Relaxed structures from a DFT study of Al(CH3CH(CH2)CH3)I adsorbed on Al-terminated γ-TiAl(110)

They can include metastable forms and reference structures, such as a clean host or a free molecule. Learned potentials proposed many of the starting structures, and made any amorphous part.

A slab (Al49C4H9ITi36), relaxed in rev-vdW-DF2 with the first 48 atoms held:
99
Lattice="12.1905 0 0 -4.0635 11.2331 0 0 0 27.5" pbc="T T F"
Al 0 1.404 6
Al 4.064 1.404 6
Al 8.127 1.404 6
Al 0 4.212 6
Al 4.064 4.212 6
Al 8.127 4.212 6
Al 0 7.021 6
Al 4.064 7.021 6
Al 8.127 7.021 6
Al 0 9.829 6
Al 4.064 9.829 6
Al 8.127 9.829 6
Ti 2.032 0 7.404
Ti 6.095 0 7.404
Ti 10.159 0 7.404
Ti 2.032 2.808 7.404
Ti 6.095 2.808 7.404
Ti 10.159 2.808 7.404
Ti -2.032 5.617 7.404
Ti 2.032 5.617 7.404
Ti 6.095 5.617 7.404
Ti -2.032 8.425 7.404
Ti 2.032 8.425 7.404
Ti 6.095 8.425 7.404
Al 0 1.404 8.808
Al 4.064 1.404 8.808
Al 8.127 1.404 8.808
Al 0 4.212 8.808
Al 4.064 4.212 8.808
Al 8.127 4.212 8.808
Al 0 7.021 8.808
Al 4.064 7.021 8.808
Al 8.127 7.021 8.808
Al 0 9.829 8.808
Al 4.064 9.829 8.808
Al 8.127 9.829 8.808
Ti 2.032 0 10.212
Ti 6.095 0 10.212
Ti 10.159 0 10.212
Ti 2.032 2.808 10.212
Ti 6.095 2.808 10.212
Ti 10.159 2.808 10.212
Ti -2.032 5.617 10.212
Ti 2.032 5.617 10.212
Ti 6.095 5.617 10.212
Ti -2.032 8.425 10.212
Ti 2.032 8.425 10.212
Ti 6.095 8.425 10.212
Al -0.003 1.403 11.626
Al 4.069 1.413 11.635
Al 8.127 1.393 11.644
Al -0.004 4.201 11.627
Al 4.067 4.224 11.64
Al 8.125 4.209 11.639
Al -0.006 7.013 11.616
Al 4.063 7.031 11.636
Al 8.128 7.018 11.635
Al -0.003 9.844 11.621
Al 8.128 9.823 11.635
Al 4.071 9.817 11.658
Ti 2.029 0.01 13.035
Ti 2.032 2.812 13.037
Ti 10.158 2.784 13.045
Ti -2.009 5.599 13.034
Ti 1.994 5.619 13.036
Ti -1.993 8.429 13.01
Ti 1.947 8.431 13.037
Ti 6.096 2.821 13.059
Ti 6.097 5.639 13.072
Ti 6.15 8.419 13.1
Ti 2.019 11.228 13.064
Ti 6.116 11.203 13.074
Al 0.014 1.414 14.349
Al 3.971 7.023 14.316
Al 4.053 1.415 14.367
Al 8.126 1.388 14.381
Al -0.006 4.199 14.361
Al 4.044 4.229 14.361
Al 8.15 4.21 14.363
Al -0.022 7.014 14.369
Al 8.232 7.003 14.352
Al -0.036 9.844 14.375
Al 4.006 9.803 14.376
Al 8.258 9.835 14.498
Al 6.13 8.313 15.758
H 5.971 5.406 16.553
H 4.296 7.263 17.204
I 7.945 10.029 17.228
H 8.074 6.536 17.334
C 5.394 7.334 17.343
C 5.975 5.922 17.537
C 7.424 5.97 18.024
H 4.077 5.002 18.109
H 7.846 4.957 18.122
H 5.542 7.938 18.257
C 5.109 5.085 18.485
H 5.513 4.066 18.599
H 7.49 6.465 19.007
H 5.066 5.548 19.484

A slab (Al49C4H9ITi36), relaxed in rev-vdW-DF2 with the first 48 atoms held:
99
Lattice="12.1905 0 0 -4.0635 11.2331 0 0 0 27.5" pbc="T T F"
Al 0 1.404 6
Al 4.064 1.404 6
Al 8.127 1.404 6
Al 0 4.212 6
Al 4.064 4.212 6
Al 8.127 4.212 6
Al 0 7.021 6
Al 4.064 7.021 6
Al 8.127 7.021 6
Al 0 9.829 6
Al 4.064 9.829 6
Al 8.127 9.829 6
Ti 2.032 0 7.404
Ti 6.095 0 7.404
Ti 10.159 0 7.404
Ti 2.032 2.808 7.404
Ti 6.095 2.808 7.404
Ti 10.159 2.808 7.404
Ti -2.032 5.617 7.404
Ti 2.032 5.617 7.404
Ti 6.095 5.617 7.404
Ti -2.032 8.425 7.404
Ti 2.032 8.425 7.404
Ti 6.095 8.425 7.404
Al 0 1.404 8.808
Al 4.064 1.404 8.808
Al 8.127 1.404 8.808
Al 0 4.212 8.808
Al 4.064 4.212 8.808
Al 8.127 4.212 8.808
Al 0 7.021 8.808
Al 4.064 7.021 8.808
Al 8.127 7.021 8.808
Al 0 9.829 8.808
Al 4.064 9.829 8.808
Al 8.127 9.829 8.808
Ti 2.032 0 10.212
Ti 6.095 0 10.212
Ti 10.159 0 10.212
Ti 2.032 2.808 10.212
Ti 6.095 2.808 10.212
Ti 10.159 2.808 10.212
Ti -2.032 5.617 10.212
Ti 2.032 5.617 10.212
Ti 6.095 5.617 10.212
Ti -2.032 8.425 10.212
Ti 2.032 8.425 10.212
Ti 6.095 8.425 10.212
Al -0.006 1.384 11.642
Al 4.066 1.413 11.636
Al 8.129 1.412 11.627
Al -0.003 4.195 11.628
Al 4.064 4.215 11.639
Al 8.132 4.225 11.638
Al 0.004 7.013 11.616
Al 4.062 7.017 11.635
Al 8.131 7.033 11.635
Al 0.008 9.845 11.622
Al 4.059 9.823 11.633
Al 8.117 9.816 11.659
Ti 6.109 0.016 13.034
Ti 2.018 2.792 13.048
Ti 6.109 2.838 13.047
Ti 10.158 2.786 13.043
Ti -1.994 5.618 13.035
Ti 1.999 5.596 13.036
Ti -1.944 8.434 13.039
Ti 1.995 8.428 13.01
Ti 6.105 5.644 13.069
Ti 6.034 8.419 13.101
Ti -2.012 11.222 13.067
Ti 6.056 11.203 13.072
Al 8.224 7.025 14.318
Al -0.009 1.373 14.375
Al 4.084 1.417 14.364
Al 8.114 1.426 14.357
Al -0.005 4.189 14.366
Al 4.042 4.214 14.355
Al 8.157 4.233 14.362
Al 0.019 7.015 14.369
Al 3.956 7 14.35
Al 0.046 9.846 14.376
Al 8.178 9.801 14.375
Al 3.931 9.834 14.502
Al 6.059 8.301 15.758
H 6.2 5.394 16.532
H 7.883 7.24 17.207
I 4.245 10.023 17.231
H 4.102 6.526 17.323
C 6.784 7.313 17.341
C 6.198 5.901 17.521
C 4.749 5.95 18.008
H 4.322 4.938 18.095
H 8.092 4.968 18.084
H 6.633 7.91 18.258
C 7.06 5.05 18.46
H 6.653 4.031 18.563
H 4.684 6.435 18.996
H 7.104 5.502 19.465

A slab (Al49C4H9ITi36), relaxed in rev-vdW-DF2 with the first 48 atoms held:
99
Lattice="12.1905 0 0 -4.0635 11.2331 0 0 0 27.5" pbc="T T F"
Al 0 1.404 6
Al 4.064 1.404 6
Al 8.127 1.404 6
Al 0 4.212 6
Al 4.064 4.212 6
Al 8.127 4.212 6
Al 0 7.021 6
Al 4.064 7.021 6
Al 8.127 7.021 6
Al 0 9.829 6
Al 4.064 9.829 6
Al 8.127 9.829 6
Ti 2.032 0 7.404
Ti 6.095 0 7.404
Ti 10.159 0 7.404
Ti 2.032 2.808 7.404
Ti 6.095 2.808 7.404
Ti 10.159 2.808 7.404
Ti -2.032 5.617 7.404
Ti 2.032 5.617 7.404
Ti 6.095 5.617 7.404
Ti -2.032 8.425 7.404
Ti 2.032 8.425 7.404
Ti 6.095 8.425 7.404
Al 0 1.404 8.808
Al 4.064 1.404 8.808
Al 8.127 1.404 8.808
Al 0 4.212 8.808
Al 4.064 4.212 8.808
Al 8.127 4.212 8.808
Al 0 7.021 8.808
Al 4.064 7.021 8.808
Al 8.127 7.021 8.808
Al 0 9.829 8.808
Al 4.064 9.829 8.808
Al 8.127 9.829 8.808
Ti 2.032 0 10.212
Ti 6.095 0 10.212
Ti 10.159 0 10.212
Ti 2.032 2.808 10.212
Ti 6.095 2.808 10.212
Ti 10.159 2.808 10.212
Ti -2.032 5.617 10.212
Ti 2.032 5.617 10.212
Ti 6.095 5.617 10.212
Ti -2.032 8.425 10.212
Ti 2.032 8.425 10.212
Ti 6.095 8.425 10.212
Al 0.001 1.397 11.625
Al 4.059 1.388 11.633
Al 8.132 1.421 11.637
Al 0.005 4.225 11.622
Al 4.06 4.192 11.612
Al 8.126 4.22 11.637
Al 0.008 7.023 11.644
Al 4.064 7.032 11.608
Al 8.118 7.015 11.64
Al -0.005 9.818 11.646
Al 8.127 9.82 11.645
Al 4.068 9.852 11.623
Ti 6.105 0.013 13.05
Ti 10.169 0.026 13.045
Ti 2.042 2.795 13.011
Ti 10.171 2.843 13.048
Ti -2.01 5.622 13.024
Ti 2.101 5.618 13.012
Ti 6.009 5.603 13.02
Ti 6.048 8.436 13.022
Ti 2.089 8.451 13.032
Ti 6.073 2.808 13.056
Ti -2.045 8.38 13.1
Ti -2.049 11.197 13.062
Al 7.968 7.024 14.344
Al 0.012 1.374 14.443
Al 4.035 1.387 14.368
Al 8.144 1.435 14.373
Al 4.033 4.189 14.367
Al 8.058 4.24 14.351
Al 0.112 4.276 14.423
Al 0.154 7.046 14.358
Al 4.062 7.032 14.362
Al 0.021 9.818 14.366
Al 8.091 9.806 14.374
Al 4.078 9.861 14.365
Al -2.037 5.917 15.591
I 0.018 2.831 16.858
H 8.408 3.969 17.133
C -2.209 6.234 17.541
H 7.82 6.388 17.518
H -1.984 7.31 17.672
C 8.339 4.402 18.148
H -1.421 5.685 18.087
C 8.601 5.908 18.143
H 7.338 4.167 18.54
H 9.086 3.88 18.768
C 8.47 6.48 19.559
H 8.615 7.57 19.562
H 7.479 6.266 19.987
H 9.23 6.037 20.223

A slab (Al49C4H9ITi36), relaxed in rev-vdW-DF2 with the first 48 atoms held:
99
Lattice="12.1905 0 0 -4.0635 11.2331 0 0 0 27.5" pbc="T T F"
Al 0 1.404 6
Al 4.064 1.404 6
Al 8.127 1.404 6
Al 0 4.212 6
Al 4.064 4.212 6
Al 8.127 4.212 6
Al 0 7.021 6
Al 4.064 7.021 6
Al 8.127 7.021 6
Al 0 9.829 6
Al 4.064 9.829 6
Al 8.127 9.829 6
Ti 2.032 0 7.404
Ti 6.095 0 7.404
Ti 10.159 0 7.404
Ti 2.032 2.808 7.404
Ti 6.095 2.808 7.404
Ti 10.159 2.808 7.404
Ti -2.032 5.617 7.404
Ti 2.032 5.617 7.404
Ti 6.095 5.617 7.404
Ti -2.032 8.425 7.404
Ti 2.032 8.425 7.404
Ti 6.095 8.425 7.404
Al 0 1.404 8.808
Al 4.064 1.404 8.808
Al 8.127 1.404 8.808
Al 0 4.212 8.808
Al 4.064 4.212 8.808
Al 8.127 4.212 8.808
Al 0 7.021 8.808
Al 4.064 7.021 8.808
Al 8.127 7.021 8.808
Al 0 9.829 8.808
Al 4.064 9.829 8.808
Al 8.127 9.829 8.808
Ti 2.032 0 10.212
Ti 6.095 0 10.212
Ti 10.159 0 10.212
Ti 2.032 2.808 10.212
Ti 6.095 2.808 10.212
Ti 10.159 2.808 10.212
Ti -2.032 5.617 10.212
Ti 2.032 5.617 10.212
Ti 6.095 5.617 10.212
Ti -2.032 8.425 10.212
Ti 2.032 8.425 10.212
Ti 6.095 8.425 10.212
Al -0.004 1.391 11.639
Al 4.062 1.4 11.64
Al 8.13 1.421 11.629
Al -0.002 4.205 11.628
Al 4.061 4.202 11.635
Al 8.133 4.232 11.643
Al 0.004 7.025 11.633
Al 4.056 7.005 11.621
Al 0 9.833 11.636
Al 4.059 9.838 11.616
Al 8.124 9.816 11.635
Al 8.138 7.032 11.655
Ti 6.126 0.019 13.039
Ti 2.019 2.779 13.047
Ti 6.106 2.822 13.05
Ti 10.161 2.829 13.045
Ti 2.022 5.6 13.032
Ti 2.068 8.423 13.008
Ti 6.008 8.416 13.037
Ti 6.061 11.232 13.036
Ti -1.992 5.646 13.077
Ti 6.074 5.627 13.064
Ti -1.972 8.427 13.104
Ti -2.042 11.204 13.07
Al 8.033 9.822 14.317
Al -0.024 1.381 14.365
Al 4.08 1.4 14.363
Al 8.132 1.427 14.365
Al 0.015 4.193 14.356
Al 4.044 4.2 14.364
Al 8.133 4.243 14.375
Al 4.02 7.005 14.376
Al 8.072 7.047 14.365
Al 0.104 9.85 14.357
Al 4.046 9.834 14.369
Al 0.135 7.014 14.5
Al -1.998 8.537 15.757
H -3.556 10.108 17.028
I -0.091 6.945 17.241
H 8.224 6.877 17.311
C -2.75 9.429 17.38
H 6.987 8.141 17.553
H -1.951 10.1 17.751
C 7.816 7.599 18.043
C 8.893 8.571 18.528
H 7.392 7.014 18.873
H -2.462 7.973 18.937
H 7.502 10.06 19.303
C 8.351 9.454 19.659
H -3.066 10.143 20.028
H 8.001 8.847 20.509

A slab (Al49C4H9ITi36), relaxed in rev-vdW-DF2 with the first 48 atoms held:
99
Lattice="12.1905 0 0 -4.0635 11.2331 0 0 0 27.5" pbc="T T F"
Al 0 1.404 6
Al 4.064 1.404 6
Al 8.127 1.404 6
Al 0 4.212 6
Al 4.064 4.212 6
Al 8.127 4.212 6
Al 0 7.021 6
Al 4.064 7.021 6
Al 8.127 7.021 6
Al 0 9.829 6
Al 4.064 9.829 6
Al 8.127 9.829 6
Ti 2.032 0 7.404
Ti 6.095 0 7.404
Ti 10.159 0 7.404
Ti 2.032 2.808 7.404
Ti 6.095 2.808 7.404
Ti 10.159 2.808 7.404
Ti -2.032 5.617 7.404
Ti 2.032 5.617 7.404
Ti 6.095 5.617 7.404
Ti -2.032 8.425 7.404
Ti 2.032 8.425 7.404
Ti 6.095 8.425 7.404
Al 0 1.404 8.808
Al 4.064 1.404 8.808
Al 8.127 1.404 8.808
Al 0 4.212 8.808
Al 4.064 4.212 8.808
Al 8.127 4.212 8.808
Al 0 7.021 8.808
Al 4.064 7.021 8.808
Al 8.127 7.021 8.808
Al 0 9.829 8.808
Al 4.064 9.829 8.808
Al 8.127 9.829 8.808
Ti 2.032 0 10.212
Ti 6.095 0 10.212
Ti 10.159 0 10.212
Ti 2.032 2.808 10.212
Ti 6.095 2.808 10.212
Ti 10.159 2.808 10.212
Ti -2.032 5.617 10.212
Ti 2.032 5.617 10.212
Ti 6.095 5.617 10.212
Ti -2.032 8.425 10.212
Ti 2.032 8.425 10.212
Ti 6.095 8.425 10.212
Al 4.067 1.389 11.621
Al 8.126 1.41 11.635
Al 0.001 4.202 11.636
Al 4.069 4.22 11.616
Al 8.127 4.215 11.635
Al -0.004 7.009 11.64
Al 4.067 7.032 11.627
Al 8.129 7.024 11.639
Al -0.005 9.819 11.635
Al 4.067 9.83 11.626
Al 8.127 9.84 11.644
Al -0.008 1.416 11.658
Ti 2.116 2.801 13.038
Ti 6.057 2.804 13.01
Ti 2.07 5.613 13.036
Ti 6.072 5.634 13.034
Ti 2.031 8.42 13.037
Ti 6.096 8.449 13.045
Ti 2.034 11.223 13.035
Ti 2.045 0.005 13.064
Ti 10.138 0.03 13.074
Ti 10.103 2.814 13.101
Ti 10.157 5.593 13.072
Ti -2.032 8.412 13.059
Al 0.092 4.21 14.316
Al 4.049 9.819 14.349
Al 0.058 1.429 14.376
Al 4.1 1.389 14.375
Al 4.085 4.219 14.369
Al 8.022 4.23 14.352
Al 0.02 7.003 14.361
Al 4.07 7.034 14.361
Al 8.104 7.023 14.364
Al 0.011 9.818 14.367
Al 8.129 9.845 14.381
Al 7.996 1.398 14.498
Al 10.124 2.92 15.759
H -1.895 5.828 16.569
I 8.305 1.205 17.227
H -0.228 3.962 17.206
C -1.326 3.892 17.346
H 8.186 4.702 17.335
C -1.903 5.305 17.548
C 8.837 5.259 18.032
H -0.004 6.213 18.133
H 8.419 6.272 18.139
H 10.717 3.285 18.257
C -1.037 6.131 18.505
H -1.437 7.151 18.626
H 8.767 4.755 19.01
H -0.999 5.66 19.5
